Relaxed structures: In0.0625Ga0.9375As0.5Sb0.5/GaAs on In0.4375Ga0.5625As(001)

Each layer is strained to the substrate's lattice, and an alloy is one quasirandom cell.

Bulk In0.0625Ga0.9375As0.5Sb0.5, strained in its (001) plane (8 As, 15 Ga, 1 In and 8 Sb atoms), relaxed in r2SCAN+rVV10:
32
Lattice="8.2604 0 0 0 8.2604 0 0 0 11.922" pbc="T T T"
Ga 4.137 4.131 0.536
Ga 4.215 0.006 0.646
Ga 0.001 4.009 0.625
In 8.155 0.106 0.758
Sb 2.098 4.081 2.178
Sb 6.168 4.1 2.176
Sb 2.175 0.023 2.28
As 6.056 0.041 2.261
Ga 6.17 6.291 3.635
Ga 6.076 1.982 3.75
Ga 2.069 6.157 3.752
Ga 2.194 2.078 3.866
As 4.175 2.037 5.298
Sb 8.231 2.037 5.271
Sb 4.161 6.202 5.283
Sb 8.214 6.23 5.268
Ga 4.241 4.021 6.709
Ga 4.137 0.091 6.809
Ga 8.138 4.132 6.814
Ga 0.002 0.007 6.912
As 6.165 0.029 8.246
Sb 2.106 4.116 8.212
As 6.142 4.101 8.236
As 2.103 0.043 8.25
Ga 6.087 6.192 9.575
Ga 2.09 1.994 9.749
Ga 6.174 2.07 9.663
Ga 2.194 6.298 9.662
As 8.236 2.106 11.032
As 4.16 2.035 11.124
Sb 8.245 6.146 11.055
As 4.17 6.233 11.12

A superlattice of the two layers (34 As, 46 Ga, 2 In and 14 Sb atoms), relaxed in r2SCAN:
96
Lattice="8.2604 0 0 0 8.2604 0 0 0 34.3188" pbc="T T T"
Ga 4.188 0 0.736
Ga 4.137 4.133 0.665
Ga 8.256 4.095 0.682
In 8.186 0.024 0.764
As 6.081 0.031 2.281
Sb 2.079 4.098 2.252
Sb 6.184 4.118 2.255
Sb 2.159 0.009 2.354
Ga 6.169 6.309 3.69
Ga 6.098 1.97 3.776
Ga 2.07 6.154 3.828
Ga 2.175 2.08 3.908
As 4.178 2.037 5.307
Sb 8.228 2.036 5.317
Sb 4.166 6.208 5.331
Sb 8.209 6.234 5.317
Ga 4.243 4.015 6.73
Ga 4.137 0.102 6.83
Ga 8.133 4.132 6.844
Ga 0.002 0.009 6.945
Sb 2.106 4.117 8.227
As 2.105 0.048 8.263
As 6.163 0.032 8.258
As 6.139 4.099 8.253
Ga 6.087 6.195 9.574
Ga 6.175 2.068 9.664
Ga 2.192 6.305 9.665
Ga 2.089 1.993 9.754
As 8.232 2.099 11.024
As 4.164 2.033 11.109
As 4.172 6.238 11.106
Sb 8.241 6.152 11.052
Ga 4.136 4.132 12.419
Ga 4.225 0.008 12.547
Ga 8.259 4.006 12.521
In 8.138 0.111 12.679
Sb 2.103 4.074 14.049
Sb 6.159 4.096 14.051
Sb 2.182 0.028 14.157
As 6.043 0.047 14.19
Ga 6.164 6.264 15.519
Ga 2.07 6.154 15.598
Ga 6.051 2.013 15.657
Ga 2.214 2.079 15.734
Sb 8.246 2.051 17.106
Sb 4.14 6.177 17.141
Sb 8.23 6.207 17.109
As 4.152 2.068 17.213
Ga 4.129 0.063 18.635
Ga 0.001 0.005 18.694
Ga 4.15 4.054 18.651
Ga 8.236 4.122 18.668
As 2.078 0.012 20.026
As 6.182 0.011 20.028
As 2.068 4.115 20.003
As 6.189 4.113 20.043
Ga 2.062 2.068 21.393
Ga 6.196 2.059 21.407
Ga 2.08 6.189 21.368
Ga 6.181 6.196 21.381
As 0.003 6.194 22.722
As 0.002 2.064 22.753
As 4.127 2.066 22.754
As 4.128 6.193 22.75
Ga 0.001 4.135 24.1
Ga 4.13 4.13 24.112
Ga 0.003 8.254 24.097
Ga 4.128 8.259 24.109
As 2.062 4.132 25.466
As 6.199 4.132 25.466
As 2.061 8.258 25.462
As 6.2 8.258 25.461
Ga 2.062 2.062 26.821
Ga 6.2 2.063 26.823
Ga 2.062 6.197 26.822
Ga 6.2 6.197 26.824
As 0.003 2.066 28.189
As 4.129 2.058 28.176
As 0.003 6.195 28.189
As 4.129 6.202 28.171
Ga 0.002 0 29.548
Ga 4.126 4.134 29.515
Ga 4.132 8.256 29.545
Ga 0.007 4.131 29.552
As 2.088 4.134 30.904
As 6.177 4.135 30.874
As 2.067 8.257 30.91
As 6.197 8.256 30.907
Ga 6.179 2.081 32.236
Ga 2.091 2.065 32.261
Ga 2.075 6.196 32.279
Ga 6.192 6.179 32.256
As 4.147 2.052 33.647
As 8.253 2.135 33.556
As 8.252 6.117 33.61
As 4.146 6.211 33.649
